Relaxed structures from a DFT study of the gas-phase addition Nb((CH3)3CN)(N(CH3)2)3 + HCl → Nb((CH3)3CNH)(N(CH3)2)3Cl

They can include metastable forms and fragments. Learned potentials proposed many of the starting structures.

A free molecule (10 C, 1 Cl, 28 H, 4 N and 1 Nb atoms, singlet), relaxed in ωB97X-D3(BJ):
44
pbc="F F F"
Nb -0.514 0.14 0.742
C 2.364 -1.259 -1.147
H 2.007 -0.303 -1.548
H 2.979 -1.749 -1.919
H 2.999 -1.052 -0.271
C 1.186 -2.154 -0.752
C 1.721 -3.51 -0.271
H 0.892 -4.172 0.03
H 2.388 -3.376 0.595
H 2.286 -4.015 -1.069
C 0.259 -2.363 -1.96
H -0.153 -1.4 -2.296
H -0.583 -3.02 -1.689
H 0.798 -2.821 -2.806
N 0.43 -1.55 0.357
H 0.118 -2.254 1.016
C -0.118 2.666 2.322
H -0.718 2.781 3.243
H -0.719 3.03 1.475
H 0.771 3.318 2.409
N 0.265 1.285 2.116
C 1.105 0.745 3.171
H 2.014 1.361 3.302
H 0.554 0.714 4.129
H 1.41 -0.282 2.93
C -0.234 1.404 -2.058
H -0.447 2.461 -2.308
H 0.504 1.039 -2.798
H -1.156 0.822 -2.178
N 0.28 1.286 -0.702
C 1.467 2.118 -0.558
H 1.218 3.184 -0.723
H 1.903 2.006 0.441
H 2.239 1.847 -1.302
C -2.951 1.677 -0.221
H -3.778 1.815 0.501
H -2.236 2.502 -0.088
H -3.376 1.761 -1.24
N -2.295 0.401 -0.032
C -3.157 -0.739 -0.302
H -3.574 -0.68 -1.326
H -2.597 -1.679 -0.207
H -3.992 -0.779 0.42
Cl -1.557 -1.204 2.57

The reactants' complex (10 C, 1 Cl, 28 H, 4 N and 1 Nb atoms, singlet), relaxed in ωB97X-D3(BJ):
44
pbc="F F F"
Nb -0.276 -0.224 0.538
C 2.411 0.688 -1.676
H 3.122 1.029 -2.446
H 2.585 -0.383 -1.49
H 2.615 1.234 -0.741
C 0.961 0.921 -2.124
C 0.717 2.417 -2.368
H 0.919 2.991 -1.45
H -0.327 2.597 -2.667
H 1.377 2.795 -3.166
C 0.669 0.118 -3.401
H 0.83 -0.956 -3.22
H 1.334 0.436 -4.22
H -0.373 0.263 -3.723
N 0.066 0.468 -1.07
C -1.729 -2.496 -1.016
H -1.352 -3.526 -1.16
H -1.411 -1.885 -1.87
H -2.834 -2.536 -1.018
N -1.224 -1.931 0.222
C -1.612 -2.706 1.389
H -1.168 -2.285 2.307
H -2.71 -2.734 1.523
H -1.253 -3.75 1.31
C 2.175 -1.809 1.299
H 1.637 -2.488 0.618
H 3.142 -1.55 0.826
H 2.397 -2.367 2.229
N 1.377 -0.627 1.572
C 2.041 0.307 2.463
H 1.397 1.18 2.652
H 2.274 -0.164 3.437
H 2.995 0.673 2.035
C -1.816 0.756 2.835
H -1.518 1.48 3.617
H -1.423 -0.228 3.143
H -2.92 0.693 2.831
N -1.29 1.143 1.536
C -1.763 2.447 1.107
H -2.865 2.468 1.024
H -1.46 3.229 1.829
H -1.344 2.698 0.124
Cl -2.813 0.908 -2.048
H -1.56 0.705 -1.593
